Relaxed structures from a DFT study of interstitial O in amorphous Ga-Zn oxide (Ga:Zn = 2:1)

They can include metastable forms and reference structures, such as a clean host or a free molecule. Learned potentials proposed many of the starting structures, and made any amorphous part.

A periodic cell (Ga48O97Zn24), relaxed in r2SCAN:
169
Lattice="12.9038 0 0 0 12.9038 0 0 0 12.9038" pbc="T T T"
Ga 5.523 2.629 0.064
Zn 2.524 4.642 0.134
O 9.443 5.11 0.134
O 9.064 0.194 0.319
O 11.059 2.69 0.284
Ga 12.286 10.865 0.302
O 5.772 0.669 0.508
Ga 4.79 9.214 0.497
O 4.383 10.984 0.534
O 0.875 3.58 0.586
O 3.728 3.01 0.683
O 1.829 0.627 1.04
O 11.598 12.474 1.111
O 9.184 10.337 1.172
O 11.947 6.059 1.324
O 6.42 8.859 1.35
O 11.734 9.402 1.288
O 8.775 7.163 1.584
Ga 1.916 7.603 1.608
Ga 9.816 11.982 1.589
Ga 5.222 12.16 1.643
O 8.904 2.681 1.741
O 2.104 5.792 1.722
Ga 6.94 7.048 1.675
O 3.677 8.284 1.657
O 5.952 3.229 1.82
Ga 10.135 5.934 1.769
Zn 0.025 0.752 2.016
Zn 0.432 4.778 2.075
Ga 7.702 9.935 2.069
O 6.862 11.631 2.341
Zn 10.663 2.978 2.407
Ga 4.169 3.353 2.451
Ga 2.572 0.524 2.741
Ga 7.483 2.989 2.82
O 12.251 2.257 3.031
O 0.989 8.421 2.991
Ga 12.141 9.045 3.007
O 4.066 12.4 3.045
O 10.27 4.778 3.18
O 5.923 6.814 3.15
Ga 4.536 7.999 3.334
O 9.443 12.29 3.349
O 3.092 2.182 3.411
O 1.017 12.787 3.463
O 4.151 4.59 3.737
O 10.998 7.742 3.713
Ga 7.676 12.626 3.74
O 7.137 1.453 3.847
O 8.101 9.331 3.791
O 7.574 4.428 3.923
O 0.611 4.686 4.017
O 5.072 9.664 3.98
O 11.928 10.58 4.081
Zn 5.839 5.226 4.433
Zn 2.473 5.452 4.351
O 3.174 7.332 4.353
Ga 0.091 2.971 4.549
Zn 3.751 11.08 4.525
Ga 9.461 8.228 4.621
Zn 12.179 6.288 4.688
O 1.883 10.468 4.726
Ga 0.438 11.62 4.737
Ga 9.22 5.019 4.769
Zn 10.209 11.141 4.807
Ga 1.783 8.577 4.879
Ga 6.662 9.898 4.894
O 8.5 6.74 4.986
O 7.215 11.627 5.225
Ga 3.05 2.494 5.308
O 1.334 1.903 5.445
Zn 6.284 1.955 5.503
O 0.726 7.188 5.483
O 10.87 5.446 5.766
O 4.39 1.432 5.852
O 9.832 9.454 5.983
O 12.009 2.775 6.091
O 2.928 4.191 6.105
O 9.097 3.662 6.23
O 5.247 6.18 6.177
Zn 7.055 6.931 6.248
O 9.665 12.36 6.215
O 12.632 12.553 6.207
O 6.249 3.675 6.305
O 6.609 8.82 6.358
O 4.347 11.435 6.388
O 2.819 8.864 6.522
Zn 3.71 7.204 6.6
Ga 10.851 3.959 6.84
O 6.697 0.754 6.985
Ga 0.27 1.393 6.961
Ga 7.968 12.358 6.958
Ga 4.913 0.168 7.114
Zn 4.798 4.514 7.169
Ga 7.689 3.986 7.366
O 12.553 8.962 7.385
Ga 11.079 12.543 7.356
Zn 0.616 7.285 7.462
Ga 10.804 9.394 7.541
Ga 3.346 10.299 7.479
O 7.763 5.841 7.684
Ga 2.259 4.693 7.819
O 2.353 6.481 7.791
Ga 6.376 9.468 8.03
O 11.625 1.188 8.13
O 7.128 11.123 8.112
O 1.535 1.246 8.287
O 2.055 11.134 8.438
O 11.265 11.051 8.428
O 0.727 4.016 8.458
Zn 0.409 10.273 8.572
O 3.773 4.045 8.725
O 10.815 4.023 8.705
O 4.636 9.464 8.65
O 8.878 12.857 8.743
O 4.409 0.227 8.822
O 9.015 1.397 8.925
O 12.339 6.544 8.96
O 10.214 8.577 9.14
O 7.548 3.629 9.163
O 7.287 8.361 9.201
Ga 7.187 6.462 9.291
Zn 2.536 12.814 9.26
Ga 12.385 4.804 9.559
Ga 10.883 1.862 9.717
Zn 1.26 2.476 9.667
Zn 9.309 4.531 9.787
O 5.593 6.044 9.943
Ga 7.326 11.75 9.888
Ga 11.758 7.938 10.001
Ga 8.727 8.938 10.234
O 0.306 9.084 10.167
Ga 7.836 2.199 10.26
Zn 10.534 11.501 10.295
O 12.368 2.81 10.516
Ga 3.946 3.88 10.545
O 8.572 6.097 10.468
Ga 4.609 9.805 10.491
O 8.72 10.743 10.459
Zn 4.908 0.498 10.653
O 5.729 11.228 10.716
O 11.05 0.371 10.774
O 7.112 0.523 10.786
O 9.534 2.905 10.94
O 5.125 2.556 11.146
O 2.301 3.158 11.111
O 2.948 10.036 11.159
O 3.013 0.266 11.255
O 12.539 5.196 11.444
Ga 5.229 6.527 11.635
Ga 1.362 9.265 11.632
O 11.209 7.623 11.73
O 3.885 5.288 11.825
O 4.979 8.389 11.756
O 11.162 10.555 11.835
O 8.608 8.335 11.95
Ga 12.474 3.503 12.239
O 7.46 2.561 12.345
Ga 8.468 6.529 12.275
Zn 2.748 11.682 12.425
Zn 10.865 0.816 12.545
Zn 2.449 1.778 12.506
Ga 12.488 6.688 12.585
Ga 7.452 0.662 12.651
Ga 9.209 3.274 12.838
O 1.167 7.736 12.756
Zn 10.197 9.128 12.813
O 1.127 10.683 12.838
O 6.647 6.265 12.891

A periodic cell (Ga48O97Zn24), relaxed in HSE06:
169
Lattice="12.9038 0 0 0 12.9038 0 0 0 12.9038" pbc="T T T"
Ga 5.52 2.614 0.069
Zn 2.525 4.638 0.13
O 9.426 5.099 0.122
O 9.055 0.189 0.325
O 11.049 2.693 0.281
Ga 12.288 10.873 0.304
O 5.779 0.66 0.511
Ga 4.793 9.213 0.492
O 4.395 10.98 0.53
O 0.856 3.601 0.571
O 3.732 3.009 0.689
O 1.811 0.652 1.064
O 11.593 12.474 1.116
O 9.17 10.34 1.175
O 11.928 6.056 1.307
O 6.422 8.867 1.344
O 11.729 9.433 1.308
O 8.768 7.146 1.567
Ga 1.914 7.614 1.604
Ga 9.814 11.977 1.586
Ga 5.221 12.155 1.643
O 8.892 2.679 1.739
O 2.099 5.808 1.707
Ga 10.121 5.915 1.746
Ga 6.937 7.058 1.657
O 3.673 8.298 1.654
O 5.949 3.202 1.826
Zn 0.015 0.75 2.043
Zn 0.431 4.796 2.064
Ga 7.697 9.94 2.077
Zn 10.651 2.975 2.41
O 6.854 11.628 2.353
Ga 4.171 3.332 2.454
Ga 2.568 0.521 2.746
Ga 7.48 2.978 2.827
O 0.988 8.429 2.985
Ga 12.146 9.061 3.017
O 4.055 12.388 3.03
O 12.231 2.254 3.055
O 5.913 6.819 3.12
O 10.245 4.776 3.164
Ga 4.532 8.002 3.324
O 9.435 12.279 3.343
O 3.112 2.165 3.425
O 1.021 12.789 3.481
O 4.146 4.587 3.715
O 11.005 7.764 3.725
Ga 7.676 12.619 3.745
O 8.099 9.322 3.79
O 7.146 1.445 3.856
O 7.565 4.414 3.932
O 0.613 4.685 4.008
O 5.078 9.652 3.988
O 11.935 10.588 4.094
Zn 2.476 5.446 4.33
O 3.172 7.332 4.34
Zn 5.831 5.24 4.402
Zn 3.752 11.072 4.526
Ga 0.084 2.981 4.555
Ga 9.463 8.226 4.627
Zn 12.18 6.31 4.693
O 1.88 10.467 4.731
Ga 0.441 11.622 4.748
Ga 9.215 5.02 4.762
Zn 10.21 11.144 4.81
Ga 1.79 8.579 4.877
Ga 6.667 9.888 4.897
O 8.503 6.74 4.986
O 7.229 11.611 5.224
Ga 3.046 2.485 5.318
O 1.328 1.918 5.451
Zn 6.287 1.944 5.514
O 0.724 7.21 5.484
O 10.869 5.441 5.742
O 4.387 1.431 5.862
O 9.842 9.449 5.985
O 12.021 2.798 6.108
O 2.936 4.181 6.112
O 9.101 3.677 6.235
O 5.258 6.172 6.151
O 9.667 12.357 6.224
O 12.633 12.561 6.215
O 6.258 3.65 6.334
Zn 7.061 6.93 6.258
O 6.616 8.821 6.365
O 4.344 11.438 6.391
O 2.848 8.87 6.502
Zn 3.719 7.199 6.585
Ga 10.85 3.976 6.84
O 6.694 0.727 6.979
Ga 0.262 1.401 6.963
Ga 7.972 12.347 6.963
Ga 4.912 0.164 7.113
Zn 4.799 4.504 7.151
Ga 7.694 3.987 7.372
O 12.559 8.977 7.391
Ga 11.08 12.549 7.357
Zn 0.63 7.301 7.463
Ga 10.813 9.401 7.541
Ga 3.357 10.292 7.478
O 7.755 5.836 7.693
Ga 2.273 4.699 7.826
O 2.366 6.482 7.775
Ga 6.387 9.467 8.035
O 11.607 1.198 8.126
O 7.142 11.115 8.119
O 1.505 1.249 8.303
O 2.071 11.123 8.44
O 11.267 11.059 8.424
O 0.744 4.043 8.481
O 4.649 9.462 8.648
Zn 0.411 10.286 8.578
O 3.781 4.059 8.733
O 10.823 4.079 8.696
O 8.875 12.861 8.746
O 4.402 0.241 8.814
O 9.023 1.364 8.951
O 12.359 6.571 8.964
O 10.223 8.591 9.139
O 7.564 3.61 9.163
O 7.305 8.362 9.196
Zn 2.533 12.819 9.242
Ga 7.198 6.467 9.296
Ga 12.383 4.833 9.549
Ga 10.888 1.836 9.733
Zn 1.237 2.495 9.673
Zn 9.306 4.514 9.792
O 5.601 6.07 9.937
Ga 7.326 11.741 9.893
Ga 11.765 7.956 9.998
Ga 8.736 8.94 10.233
O 0.306 9.101 10.171
Ga 7.843 2.186 10.261
Zn 10.537 11.494 10.299
O 12.349 2.81 10.519
Ga 3.939 3.869 10.548
O 8.571 6.086 10.469
Ga 4.613 9.791 10.487
O 8.719 10.74 10.464
Zn 4.897 0.511 10.642
O 5.73 11.213 10.703
O 11.07 0.357 10.787
O 7.111 0.515 10.787
O 9.532 2.886 10.942
O 2.304 3.145 11.115
O 5.12 2.553 11.157
O 2.956 10.007 11.165
O 3.009 0.258 11.257
O 12.524 5.201 11.433
Ga 5.225 6.524 11.626
Ga 1.359 9.262 11.632
O 11.225 7.637 11.724
O 3.889 5.282 11.815
O 4.979 8.385 11.758
O 11.161 10.559 11.846
O 8.624 8.324 11.941
Ga 12.455 3.513 12.232
O 7.458 2.55 12.341
Ga 8.459 6.525 12.267
Zn 2.762 11.656 12.402
Zn 2.45 1.765 12.51
Ga 7.45 0.659 12.647
Zn 10.855 0.813 12.554
Ga 12.484 6.688 12.577
Ga 9.2 3.265 12.839
O 1.157 7.741 12.756
Zn 10.198 9.135 12.818
O 1.121 10.688 12.82
O 6.642 6.273 12.881

A periodic cell (Ga48O97Zn24, charge -1, net moment 1 μB), relaxed in r2SCAN:
169
Lattice="12.9038 0 0 0 12.9038 0 0 0 12.9038" pbc="T T T"
O 6.639 6.253 0.003
Zn 2.431 4.66 0.114
O 9.4 5.052 0.124
Ga 5.47 2.712 0.18
O 10.986 2.702 0.249
O 8.959 0.188 0.286
Ga 12.243 10.874 0.303
O 5.682 0.711 0.538
Ga 4.784 9.245 0.504
O 0.798 3.563 0.629
O 4.349 11.005 0.556
O 3.664 3.111 0.746
O 1.841 0.676 1.027
O 11.537 12.491 1.082
O 9.148 10.327 1.158
O 11.922 6.069 1.309
O 6.419 8.86 1.333
O 11.718 9.395 1.292
O 8.801 7.174 1.622
Ga 1.915 7.64 1.596
Ga 9.75 11.999 1.552
Ga 5.208 12.194 1.646
O 2.009 5.832 1.668
Ga 10.111 5.893 1.732
Ga 6.973 7.054 1.673
O 3.674 8.31 1.675
O 8.9 2.65 1.798
Zn 12.902 0.75 1.989
O 5.854 3.277 1.968
Zn 0.389 4.789 2.116
Ga 7.675 9.946 2.086
Zn 10.653 2.959 2.41
O 6.836 11.631 2.361
Ga 4.069 3.457 2.518
Ga 2.568 0.557 2.733
Ga 7.456 2.996 2.834
O 0.976 8.425 2.997
Ga 12.119 9.028 3.009
O 12.19 2.189 3.094
O 5.94 6.822 3.141
O 4.056 12.426 3.058
O 10.285 4.775 3.161
Ga 4.567 8.017 3.332
O 9.425 12.268 3.339
O 1.017 12.739 3.385
O 3.083 2.198 3.452
O 7.105 1.434 3.831
O 4.037 4.713 3.779
O 11.037 7.724 3.784
O 8.1 9.309 3.792
Ga 7.663 12.617 3.76
O 7.577 4.471 3.893
O 0.56 4.627 4.046
O 5.111 9.679 3.987
O 11.904 10.567 4.074
Zn 5.811 5.21 4.412
O 3.218 7.397 4.385
Zn 2.365 5.516 4.526
Zn 3.778 11.091 4.506
Ga 0.001 2.935 4.618
Ga 9.459 8.208 4.611
O 1.919 10.445 4.689
Ga 0.458 11.573 4.661
Ga 9.247 4.984 4.766
Zn 12.17 6.238 4.777
Zn 10.165 11.138 4.814
Ga 1.788 8.569 4.853
Ga 6.689 9.897 4.935
O 8.55 6.716 5.055
Ga 3.005 2.473 5.344
O 7.277 11.61 5.255
O 1.307 1.838 5.403
Zn 6.158 1.896 5.427
O 0.845 7.058 5.454
O 10.896 5.287 5.776
O 4.306 1.361 5.888
O 9.823 9.443 5.973
O 9.054 3.616 6.142
O 2.873 4.162 6.14
O 12.031 2.694 6.236
O 6.143 3.646 6.177
O 5.239 6.186 6.172
O 12.723 12.476 6.156
Zn 7.067 6.884 6.263
O 9.692 12.363 6.289
O 6.593 8.777 6.367
O 4.355 11.396 6.387
Zn 3.755 7.269 6.582
O 2.695 8.851 6.602
O 6.669 0.751 6.92
Ga 0.396 1.318 6.977
Ga 10.766 3.831 6.97
Ga 4.921 0.119 7.134
Ga 7.996 12.404 7.077
Ga 7.616 3.84 7.246
Zn 4.786 4.533 7.161
O 12.604 8.996 7.26
Ga 11.206 12.433 7.288
Zn 0.797 7.406 7.456
Ga 10.83 9.319 7.501
Ga 3.335 10.297 7.489
O 7.618 5.671 7.679
O 2.459 6.477 7.801
Ga 2.265 4.7 7.851
Ga 6.372 9.425 8.05
O 7.085 11.09 8.092
O 1.745 1.389 8.25
O 12.003 0.813 8.276
O 11.252 10.965 8.401
O 2.05 11.209 8.392
O 10.145 2.641 8.458
O 0.716 4.098 8.531
Zn 0.407 10.328 8.494
O 4.611 9.418 8.641
O 3.785 4.043 8.739
O 10.806 4.749 8.717
O 8.612 0.135 8.839
O 4.494 0.104 8.874
O 7.524 3.223 8.964
O 12.651 6.776 9.069
O 7.299 8.233 9.148
O 10.244 8.499 9.1
Ga 7.149 6.33 9.295
Zn 2.574 12.847 9.274
Ga 12.452 5.04 9.583
Ga 8.136 1.679 9.717
Ga 11.188 1.702 9.694
Zn 1.329 2.555 9.675
Zn 9.221 4.172 9.756
Ga 7.33 11.725 9.886
O 5.559 5.963 10.014
Ga 11.807 8.068 10.046
Ga 8.721 8.88 10.169
O 0.278 9.295 10.176
O 8.761 10.677 10.35
Zn 10.558 11.411 10.271
O 8.478 5.796 10.449
Ga 4.609 9.778 10.489
Zn 4.889 0.871 10.576
O 12.426 2.768 10.554
Ga 3.951 4.039 10.573
O 11.048 0.271 10.782
O 6.991 0.535 10.796
O 5.922 10.947 10.782
O 9.353 2.556 10.964
O 2.292 3.282 11.148
O 2.952 10.129 11.132
O 3.021 0.365 11.233
O 5.039 2.702 11.254
O 12.565 5.212 11.47
Ga 1.366 9.372 11.63
Ga 5.206 6.546 11.687
O 11.243 7.643 11.732
O 4.888 8.372 11.786
O 3.793 5.407 11.862
O 8.628 8.201 11.862
O 11.109 10.507 11.857
Ga 8.424 6.402 12.183
Ga 12.427 3.511 12.253
Zn 2.764 11.773 12.414
Zn 10.722 0.847 12.504
Zn 2.45 1.859 12.512
Ga 7.357 0.777 12.618
O 7.316 2.641 12.623
Ga 12.517 6.722 12.603
O 1.165 7.828 12.742
Ga 9.086 3.207 12.839
Zn 10.143 9.079 12.826
O 1.098 10.787 12.823

A periodic cell (Ga48O97Zn24, charge -1, net moment 1 μB), relaxed in HSE06:
169
Lattice="12.9038 0 0 0 12.9038 0 0 0 12.9038" pbc="T T T"
Zn 2.443 4.656 0.119
O 9.388 5.051 0.117
Ga 5.469 2.7 0.185
O 10.979 2.707 0.248
O 8.953 0.195 0.302
Ga 12.249 10.886 0.3
O 5.687 0.703 0.543
Ga 4.786 9.241 0.502
O 4.363 11 0.546
O 0.787 3.59 0.617
O 3.67 3.106 0.753
O 1.818 0.701 1.049
O 11.534 12.495 1.078
O 9.139 10.338 1.159
O 11.908 6.068 1.294
O 6.419 8.867 1.335
O 11.716 9.429 1.305
O 8.788 7.157 1.599
Ga 1.911 7.647 1.592
Ga 9.752 12 1.552
Ga 5.206 12.188 1.644
O 2.015 5.844 1.661
Ga 10.101 5.885 1.719
Ga 6.964 7.063 1.661
O 3.668 8.322 1.673
O 8.891 2.661 1.801
Zn 12.893 0.752 2.007
O 5.853 3.254 1.975
Zn 0.395 4.809 2.107
Ga 7.674 9.952 2.088
Zn 10.644 2.965 2.413
O 6.827 11.627 2.37
Ga 4.074 3.429 2.524
Ga 2.561 0.55 2.736
Ga 7.453 2.989 2.842
O 0.972 8.425 2.991
Ga 12.121 9.039 3.012
O 4.041 12.409 3.041
O 12.175 2.192 3.108
O 5.923 6.821 3.116
O 10.266 4.781 3.154
Ga 4.558 8.016 3.326
O 9.418 12.264 3.334
O 1.014 12.741 3.399
O 3.095 2.178 3.461
O 7.114 1.429 3.84
O 4.035 4.689 3.776
O 11.036 7.74 3.783
O 8.1 9.3 3.787
Ga 7.662 12.613 3.763
O 7.568 4.458 3.907
O 0.561 4.627 4.039
O 5.112 9.664 3.997
O 11.906 10.57 4.082
Zn 5.802 5.221 4.396
O 3.211 7.389 4.374
Zn 2.369 5.505 4.513
Zn 3.776 11.079 4.505
Ga 0.002 2.941 4.617
Ga 9.461 8.208 4.615
O 1.913 10.437 4.684
Ga 0.46 11.569 4.664
Ga 9.241 4.988 4.764
Zn 12.166 6.249 4.771
Zn 10.162 11.144 4.815
Ga 1.791 8.564 4.852
Ga 6.695 9.889 4.932
O 8.55 6.717 5.052
O 7.292 11.594 5.248
Ga 3.008 2.473 5.348
O 1.308 1.855 5.406
Zn 6.171 1.899 5.442
O 0.834 7.073 5.453
O 10.895 5.287 5.764
O 4.312 1.373 5.893
O 9.834 9.437 5.973
O 9.058 3.628 6.149
O 12.042 2.704 6.237
O 6.158 3.635 6.213
O 2.877 4.157 6.15
O 5.247 6.183 6.158
O 12.731 12.479 6.156
Zn 7.073 6.888 6.275
O 9.698 12.362 6.3
O 6.603 8.782 6.37
O 4.345 11.405 6.387
Zn 3.756 7.262 6.58
O 2.719 8.858 6.583
O 6.669 0.726 6.907
Ga 0.4 1.321 6.974
Ga 10.769 3.836 6.954
Ga 4.921 0.122 7.127
Ga 8.003 12.401 7.084
Zn 4.785 4.529 7.154
Ga 7.629 3.854 7.261
O 12.604 9.003 7.27
Ga 11.218 12.432 7.283
Zn 0.786 7.402 7.452
Ga 10.835 9.326 7.501
Ga 3.342 10.294 7.486
O 7.623 5.679 7.691
O 2.455 6.479 7.79
Ga 2.271 4.706 7.859
Ga 6.381 9.431 8.05
O 7.102 11.086 8.094
O 12.013 0.807 8.27
O 1.736 1.396 8.253
O 11.255 10.971 8.397
O 2.064 11.196 8.399
O 10.167 2.626 8.451
Zn 0.413 10.326 8.503
O 0.725 4.115 8.55
O 4.622 9.418 8.635
O 10.799 4.682 8.723
O 8.593 0.141 8.844
O 3.785 4.062 8.751
O 4.493 0.13 8.862
O 7.552 3.219 8.968
O 12.628 6.778 9.061
O 7.314 8.248 9.145
O 10.246 8.517 9.101
Ga 7.16 6.353 9.299
Zn 2.581 12.853 9.253
Ga 12.437 5.051 9.569
Ga 8.14 1.677 9.736
Ga 11.211 1.691 9.688
Zn 1.322 2.567 9.679
Zn 9.202 4.185 9.793
Ga 7.331 11.727 9.885
O 5.568 6.002 10
Ga 11.805 8.074 10.04
Ga 8.726 8.889 10.172
O 0.281 9.287 10.177
Zn 10.555 11.41 10.269
O 8.755 10.682 10.358
O 8.476 5.821 10.46
Ga 4.614 9.761 10.482
Zn 4.89 0.857 10.58
O 12.435 2.732 10.576
Ga 3.942 4.017 10.581
O 11.014 0.277 10.776
O 6.997 0.531 10.807
O 5.909 10.95 10.754
O 9.341 2.563 10.976
O 2.957 10.087 11.135
O 3.022 0.351 11.234
O 2.297 3.266 11.157
O 5.037 2.693 11.262
O 12.536 5.206 11.454
Ga 1.36 9.358 11.629
Ga 5.205 6.544 11.675
O 11.254 7.655 11.726
O 4.899 8.37 11.789
O 3.805 5.396 11.852
O 8.642 8.209 11.86
O 11.122 10.516 11.856
Ga 8.421 6.418 12.194
Ga 12.416 3.513 12.251
Zn 2.78 11.735 12.38
Zn 10.707 0.852 12.502
Zn 2.454 1.84 12.516
Ga 7.357 0.778 12.623
O 7.311 2.636 12.634
Ga 12.508 6.713 12.591
O 1.153 7.821 12.741
Ga 9.077 3.21 12.847
Zn 10.15 9.098 12.824
O 1.097 10.782 12.805
O 6.634 6.267 12.899

A periodic cell (Ga48O97Zn24, charge -1, net moment 1 μB), relaxed in r2SCAN:
169
Lattice="12.9038 0 0 0 12.9038 0 0 0 12.9038" pbc="T T T"
O 6.708 6.279 0.042
Zn 2.537 4.61 0.142
O 9.024 0.231 0.213
Ga 5.582 2.729 0.151
O 10.917 2.709 0.206
Ga 9.115 3.283 0.33
O 9.415 5.112 0.288
Ga 12.194 10.884 0.28
O 5.822 0.747 0.424
Ga 4.77 9.308 0.505
O 0.833 3.539 0.639
O 4.326 11.069 0.587
O 3.763 3.003 0.754
O 1.8 0.59 1.002
O 9.08 10.369 1.103
O 11.518 12.487 1.084
O 11.948 6.097 1.324
O 6.396 8.895 1.346
O 11.665 9.44 1.327
O 1.966 5.894 1.532
Ga 9.721 12.021 1.513
Ga 1.895 7.703 1.552
Ga 5.232 12.287 1.605
Ga 6.999 7.109 1.704
O 8.828 7.284 1.7
O 3.655 8.356 1.66
O 5.981 3.368 1.867
Ga 10.168 6.042 1.858
Zn 12.86 0.72 2.005
O 8.913 2.658 2.068
Zn 0.445 4.795 2.095
Ga 7.646 9.999 2.094
O 6.819 11.685 2.365
Ga 4.145 3.355 2.576
Ga 2.508 0.58 2.728
Zn 10.641 3.009 2.73
Ga 7.38 3.015 3.024
O 0.999 8.493 2.988
Ga 12.144 9.095 3.025
O 4.072 12.546 3.032
O 12.253 2.228 3.096
O 5.932 6.845 3.149
O 2.764 2.298 3.333
O 10.29 4.871 3.264
O 3.738 5.034 3.284
Ga 4.549 8.049 3.306
O 9.402 12.271 3.294
O 0.972 12.785 3.449
O 11.015 7.774 3.733
O 8.066 9.348 3.794
Ga 7.663 12.627 3.79
O 7.089 1.423 3.941
O 0.528 4.709 4.022
O 5.073 9.718 3.969
O 7.548 4.491 4.073
O 11.96 10.6 4.128
Zn 5.648 5.191 4.324
O 4.877 3.316 4.368
O 3.221 7.47 4.403
Zn 3.79 11.19 4.516
Ga 0.188 2.954 4.581
Zn 2.281 5.61 4.564
Ga 9.449 8.27 4.607
Zn 12.173 6.316 4.721
Ga 9.231 5.08 4.842
O 1.916 10.548 4.768
Zn 10.233 11.178 4.767
Ga 0.437 11.684 4.8
Ga 1.8 8.658 4.864
Ga 6.635 9.885 4.934
O 8.517 6.795 5.046
Ga 3.164 2.564 5.23
O 7.19 11.603 5.258
O 0.849 7.124 5.434
O 1.414 1.936 5.532
Zn 6.031 1.944 5.493
O 4.205 1.241 5.928
O 10.878 5.567 5.862
O 9.815 9.492 5.966
O 12.096 2.868 6.144
O 2.892 4.274 6.094
O 5.227 6.146 6.094
O 9.615 12.388 6.105
O 9.218 3.669 6.209
Zn 7.028 6.864 6.242
O 12.588 12.606 6.256
O 6.557 8.77 6.379
O 4.403 11.346 6.417
Zn 3.738 7.253 6.537
O 6.22 3.48 6.586
O 2.693 8.855 6.61
Ga 10.94 4.056 6.908
O 6.646 0.714 7.007
Ga 0.305 1.402 6.992
Ga 7.947 12.337 6.982
Ga 4.901 0.089 7.18
Zn 4.819 4.537 7.162
Ga 7.772 3.889 7.31
O 12.593 9.051 7.256
Ga 10.864 12.656 7.406
Zn 0.779 7.453 7.455
Ga 10.832 9.42 7.485
Ga 3.337 10.284 7.498
O 7.683 5.724 7.695
Ga 2.294 4.75 7.832
O 2.449 6.531 7.812
O 11.57 1.286 8.107
Ga 6.371 9.396 8.067
O 7.08 11.083 8.164
O 1.449 1.248 8.441
O 11.24 11.095 8.37
O 2.06 11.18 8.415
O 9.027 0.092 8.497
Zn 0.358 10.424 8.462
O 0.79 4.103 8.567
O 4.617 9.411 8.676
O 3.799 4.085 8.752
O 10.91 4.273 8.755
O 4.442 0.079 8.923
O 7.889 3.135 8.954
O 12.557 6.748 9.014
O 10.254 8.589 9.095
O 7.329 8.24 9.19
Ga 7.259 6.326 9.34
Zn 2.512 12.802 9.343
Ga 8.36 1.466 9.468
Ga 12.438 5.013 9.549
Zn 1.452 2.607 9.738
Ga 11.392 1.601 9.877
Zn 9.349 4.072 9.916
Ga 11.798 8.066 10.03
Ga 7.199 11.572 9.982
O 5.677 5.933 10.078
O 0.259 9.305 10.127
Ga 8.758 8.914 10.194
Zn 10.599 11.387 10.286
O 8.752 10.72 10.388
Zn 4.799 0.978 10.542
O 9.732 2.199 10.544
O 8.588 5.725 10.494
Ga 4.539 9.746 10.512
O 7.179 0.468 10.601
Ga 4.065 4.091 10.578
O 12.598 2.69 10.687
O 11.5 0.078 10.867
O 5.838 10.905 10.933
O 5.207 2.74 11.214
O 2.438 3.315 11.19
O 2.918 10.157 11.174
O 3.005 0.397 11.266
O 12.52 5.197 11.454
Ga 1.313 9.412 11.601
Ga 5.28 6.569 11.733
O 11.223 7.616 11.713
O 4.866 8.37 11.814
O 3.913 5.394 11.924
O 8.626 8.187 11.863
O 11.072 10.419 11.854
Ga 8.477 6.39 12.209
Ga 12.423 3.528 12.306
Ga 7.468 0.81 12.434
Zn 10.777 0.839 12.434
O 7.562 2.672 12.485
Zn 2.691 11.832 12.495
Zn 2.439 1.872 12.571
Ga 12.514 6.716 12.586
O 1.119 7.876 12.712
O 1.046 10.796 12.819
Zn 10.116 9.047 12.883
